Relaxed structures from a DFT study of these cases:
- MoCl5 adsorbed on a full inhibitor layer of 1,2-ethanedithiol (bound by ethanedithiol → C2H4* + 2 S* + H2; 2.0 per nm²) on bare W(110)
- the reaction MoCl5 → MoCl4* + Cl* at a full inhibitor layer of 1,2-ethanedithiol (bound by ethanedithiol → C2H4* + 2 S* + H2; 2.0 per nm²) on bare W(110)
- MoCl5 adsorbed on a full inhibitor layer of 1,2-ethanedithiol (bound by ethanedithiol → C2H4* + 2 S* + H2; 2.0 per nm²), less one molecule per cell, on bare W(110)
- the reaction MoCl5 → MoCl4* + Cl* at a full inhibitor layer of 1,2-ethanedithiol (bound by ethanedithiol → C2H4* + 2 S* + H2; 2.0 per nm²), less one molecule per cell, on bare W(110)

They can include metastable forms and reference structures, such as a clean host or a free molecule. Learned potentials proposed many of the starting structures, and made any amorphous part.

A slab (C4Cl5H8MoS4W84, net moment 0.9 μB), relaxed in r2SCAN+rVV10 with the first 42 atoms held:
106
Lattice="12.9382 0 0 -5.9863 11.47 0 0 0 25" pbc="T T F"
W 3.862 0.273 6
W 11.586 0.819 6
W 6.373 1.365 6
W 1.159 1.912 6
W 8.883 2.458 6
W 3.669 3.004 6
W -1.545 3.55 6
W 6.179 4.096 6
W 0.965 4.643 6
W 8.69 5.189 6
W 3.476 5.735 6
W -1.738 6.281 6
W 5.986 6.827 6
W 0.772 7.374 6
W 8.497 7.92 6
W 3.283 8.466 6
W -1.931 9.012 6
W 5.793 9.558 6
W 0.579 10.104 6
W -4.635 10.651 6
W 3.09 11.197 6
W 0 0 8.235
W 7.724 0.546 8.235
W 2.51 1.092 8.235
W 10.235 1.639 8.235
W 5.021 2.185 8.235
W -0.193 2.731 8.235
W 7.531 3.277 8.235
W 2.317 3.823 8.235
W 10.042 4.37 8.235
W 4.828 4.916 8.235
W -0.386 5.462 8.235
W 7.338 6.008 8.235
W 2.124 6.554 8.235
W -3.09 7.101 8.235
W 4.635 7.647 8.235
W -0.579 8.193 8.235
W 7.145 8.739 8.235
W 1.931 9.285 8.235
W -3.283 9.832 8.235
W 4.441 10.378 8.235
W -0.772 10.924 8.235
W 1.138 1.904 10.43
W 3.481 5.765 10.446
W 8.52 7.919 10.435
W 0.588 10.111 10.428
W 3.86 0.268 10.477
W 11.6 0.801 10.459
W 6.377 1.369 10.503
W 8.894 2.464 10.463
W 3.678 3.006 10.46
W -1.565 3.542 10.483
W 6.155 4.096 10.471
W 0.954 4.628 10.452
W 8.683 5.183 10.51
W -1.746 6.272 10.492
W 5.99 6.84 10.48
W 0.774 7.386 10.466
W 3.293 8.487 10.506
W -1.923 9.008 10.505
W 5.784 9.557 10.485
W -4.625 10.636 10.48
W 3.083 11.203 10.486
W 7.722 0.523 12.631
W 2.456 1.102 12.581
W 10.242 1.661 12.614
W 2.335 3.845 12.59
W -0.309 5.4 12.584
W 7.302 6.043 12.578
W 2.113 6.481 12.61
W 7.215 8.751 12.612
W -0.671 10.863 12.649
W 4.995 2.117 12.71
W -0.169 2.735 12.714
W 7.472 3.296 12.717
W 9.973 4.404 12.739
W 4.784 4.874 12.665
W -3.028 7.052 12.74
W -0.6 8.159 12.673
W 1.884 9.295 12.661
W -3.259 9.894 12.704
W 6.907 11.46 12.714
W 4.71 7.655 12.828
W 4.425 10.449 12.784
S 3.873 0.291 14.338
S 9.09 2.675 14.427
S 2.74 7.885 14.388
C 1.182 3.235 14.519
S 5.783 3.621 14.46
C -0.111 3.932 14.596
H 2.047 3.96 14.632
C -1.739 7.192 14.625
H 0.031 5.032 14.729
C -2.701 6.023 14.677
H -0.691 6.922 14.828
Cl -4.324 8.889 14.793
H -2.245 5.064 14.948
Mo 6.149 9.51 14.908
Cl 0.134 0.26 15.144
Cl 5.712 7.062 15.085
H 1.353 2.397 15.187
Cl 4.072 10.639 15.208
H -0.854 3.562 15.302
H 9.385 6.179 15.338
H -2.015 8.006 15.291
Cl 6.42 9.328 17.274

A slab (C4Cl5H8MoS4W84, net moment 0.6 μB), relaxed in r2SCAN+rVV10 with the first 42 atoms held:
106
Lattice="12.9382 0 0 -5.9863 11.47 0 0 0 25" pbc="T T F"
W 3.862 0.273 6
W 11.586 0.819 6
W 6.373 1.365 6
W 1.159 1.912 6
W 8.883 2.458 6
W 3.669 3.004 6
W -1.545 3.55 6
W 6.179 4.096 6
W 0.965 4.643 6
W 8.69 5.189 6
W 3.476 5.735 6
W -1.738 6.281 6
W 5.986 6.827 6
W 0.772 7.374 6
W 8.497 7.92 6
W 3.283 8.466 6
W -1.931 9.012 6
W 5.793 9.558 6
W 0.579 10.104 6
W -4.635 10.651 6
W 3.09 11.197 6
W 0 0 8.235
W 7.724 0.546 8.235
W 2.51 1.092 8.235
W 10.235 1.639 8.235
W 5.021 2.185 8.235
W -0.193 2.731 8.235
W 7.531 3.277 8.235
W 2.317 3.823 8.235
W 10.042 4.37 8.235
W 4.828 4.916 8.235
W -0.386 5.462 8.235
W 7.338 6.008 8.235
W 2.124 6.554 8.235
W -3.09 7.101 8.235
W 4.635 7.647 8.235
W -0.579 8.193 8.235
W 7.145 8.739 8.235
W 1.931 9.285 8.235
W -3.283 9.832 8.235
W 4.441 10.378 8.235
W -0.772 10.924 8.235
W 1.137 1.918 10.432
W 3.467 5.762 10.43
W -1.74 6.287 10.449
W 3.854 0.271 10.477
W 11.612 0.818 10.453
W 6.376 1.363 10.515
W 8.895 2.451 10.458
W 3.679 3.005 10.456
W -1.551 3.549 10.49
W 6.16 4.089 10.453
W 0.948 4.623 10.458
W 8.681 5.173 10.501
W 5.998 6.826 10.474
W 0.772 7.394 10.453
W 8.498 7.924 10.454
W 3.297 8.475 10.511
W -1.935 9.021 10.509
W 5.797 9.56 10.494
W 0.586 10.112 10.454
W -4.622 10.625 10.48
W 3.084 11.188 10.491
W 2.506 1.105 12.55
W 10.245 1.627 12.584
W 2.302 3.859 12.611
W 4.768 4.891 12.613
W -0.391 5.439 12.598
W 7.305 6.015 12.623
W 2.072 6.51 12.594
W -0.631 8.157 12.647
W -0.001 0.011 12.69
W 7.766 0.581 12.689
W 5.006 2.172 12.717
W 7.486 3.274 12.694
W 10.006 4.384 12.673
W -3.115 7.052 12.669
W 4.645 7.59 12.72
W 7.17 8.773 12.693
W 1.872 9.286 12.712
W 4.451 10.445 12.717
W -0.648 10.921 12.694
W -0.094 2.76 12.847
W -3.214 9.832 12.776
S 3.746 0.236 14.365
S 9.172 2.776 14.398
S 5.87 3.807 14.44
S 2.876 7.781 14.389
C -2.248 8.137 14.44
C 1.169 3.582 14.61
C -0.18 4.179 14.609
H 1.968 4.38 14.619
H -0.136 5.314 14.653
H -1.144 8.153 14.706
Cl 1.01 10.77 14.663
Cl 6.391 7.56 14.817
Mo 6.631 10.084 14.847
C -2.965 6.912 14.875
H -2.687 9.053 14.886
Cl -0.233 1.055 15.038
Cl 4.322 10.456 15.224
H 1.405 2.825 15.349
H -2.346 6.14 15.32
H -0.902 3.845 15.352
H 9.067 7.099 15.443
Cl -4.605 9.891 16.422
